Relaxed surfaces of SrPdIn (Pnma)

Miller indices refer to the conventional cell with roughly a = 7.6 Å, b = 4.6 Å, c = 8.6 Å. A slab's termination, or an adsorbate's site, needn't be the most stable one. Unless it was free, the lattice is the bulk crystal's, which may come from another functional.

A (101) slab (8 In, 8 Pd and 8 Sr atoms), relaxed in RPBE:
24
Lattice="4.6288 0 0 0 11.7978 0 0 0 25.3665" pbc="T T F"
Sr 3.472 11.186 7.688
Sr 1.157 5.578 7.99
Pd 1.157 8.838 8.048
In 3.472 2.918 8.518
Pd 1.157 1.333 9.15
In 3.472 7.976 9.245
Pd 3.472 5.262 10.218
In 1.157 10.457 10.273
In 1.157 3.637 10.974
Sr 3.472 1.057 11.469
Sr 1.157 7.238 11.792
Pd 3.472 9.527 11.759
Pd 1.157 2.271 13.607
Sr 3.472 4.56 13.574
Sr 1.157 10.741 13.898
In 3.472 8.16 14.393
In 3.472 1.341 15.093
Pd 1.157 6.536 15.149
In 1.157 3.822 16.122
Pd 3.472 10.465 16.216
In 1.157 8.88 16.849
Pd 3.472 2.96 17.318
Sr 3.472 6.22 17.377
Sr 1.157 0.612 17.679

A (101) slab with S added as an adsorbate (16 In, 16 Pd, 1 S and 16 Sr atoms), relaxed in RPBE with the first 30 atoms held:
49
Lattice="9.2575 0 0 0 11.7978 0 0 0 25.3665" pbc="T T F"
Sr 3.472 11.186 6.438
Sr 8.1 11.186 6.438
Sr 1.157 5.578 6.74
Sr 5.786 5.578 6.74
Pd 1.157 8.838 6.798
Pd 5.786 8.838 6.798
In 3.472 2.918 7.268
In 8.1 2.918 7.268
Pd 1.157 1.333 7.9
Pd 5.786 1.333 7.9
In 3.472 7.976 7.995
In 8.1 7.976 7.995
Pd 3.472 5.262 8.968
Pd 8.1 5.262 8.968
In 1.157 10.457 9.023
In 5.786 10.457 9.023
In 1.157 3.637 9.724
In 5.786 3.637 9.724
Sr 3.472 1.057 10.219
Sr 8.1 1.057 10.219
Sr 1.157 7.238 10.542
Sr 5.786 7.238 10.542
Pd 3.472 9.527 10.509
Pd 8.1 9.527 10.509
Sr 3.472 4.56 12.324
Sr 8.1 4.56 12.324
Pd 1.157 2.271 12.357
Pd 5.786 2.271 12.357
Sr 1.157 10.741 12.648
Sr 5.786 10.741 12.648
In 3.483 8.131 13.17
In 8.089 8.131 13.17
In 3.481 1.344 13.813
In 8.091 1.344 13.813
Pd 1.157 6.544 13.775
Pd 5.786 6.539 13.923
In 1.157 3.818 14.816
In 5.786 3.868 14.882
Pd 3.49 10.494 14.92
Pd 8.082 10.494 14.92
In 5.786 8.884 15.539
In 1.157 8.993 15.489
Pd 3.469 2.951 16.026
Pd 8.103 2.951 16.026
Sr 3.368 6.242 16.282
Sr 8.204 6.242 16.282
Sr 5.786 0.621 16.405
Sr 1.157 0.661 16.42
S 1.157 7.545 17.588

A (101) slab with S added as an adsorbate (16 In, 16 Pd, 1 S and 16 Sr atoms), relaxed in RPBE with the first 30 atoms held:
49
Lattice="9.2575 0 0 0 11.7978 0 0 0 25.3665" pbc="T T F"
Sr 3.472 11.186 6.438
Sr 8.1 11.186 6.438
Sr 1.157 5.578 6.74
Sr 5.786 5.578 6.74
Pd 1.157 8.838 6.798
Pd 5.786 8.838 6.798
In 3.472 2.918 7.268
In 8.1 2.918 7.268
Pd 1.157 1.333 7.9
Pd 5.786 1.333 7.9
In 3.472 7.976 7.995
In 8.1 7.976 7.995
Pd 3.472 5.262 8.968
Pd 8.1 5.262 8.968
In 1.157 10.457 9.023
In 5.786 10.457 9.023
In 1.157 3.637 9.724
In 5.786 3.637 9.724
Sr 3.472 1.057 10.219
Sr 8.1 1.057 10.219
Sr 1.157 7.238 10.542
Sr 5.786 7.238 10.542
Pd 3.472 9.527 10.509
Pd 8.1 9.527 10.509
Sr 3.472 4.56 12.324
Sr 8.1 4.56 12.324
Pd 1.157 2.271 12.357
Pd 5.786 2.271 12.357
Sr 1.157 10.741 12.648
Sr 5.786 10.741 12.648
In 3.488 8.153 13.177
In 8.084 8.153 13.177
In 3.509 1.364 13.869
In 8.063 1.364 13.869
Pd 1.157 6.621 13.882
Pd 5.786 6.507 13.983
In 1.157 3.888 14.619
In 5.786 3.791 14.974
Pd 3.483 10.487 14.983
Pd 8.089 10.487 14.983
In 1.157 8.934 15.623
In 5.786 8.86 15.605
Pd 3.388 3.024 16.104
Pd 8.184 3.024 16.104
Sr 3.35 6.164 16.213
Sr 8.222 6.164 16.213
Sr 5.786 0.627 16.44
Sr 1.157 0.702 16.48
S 1.157 3.662 17.326
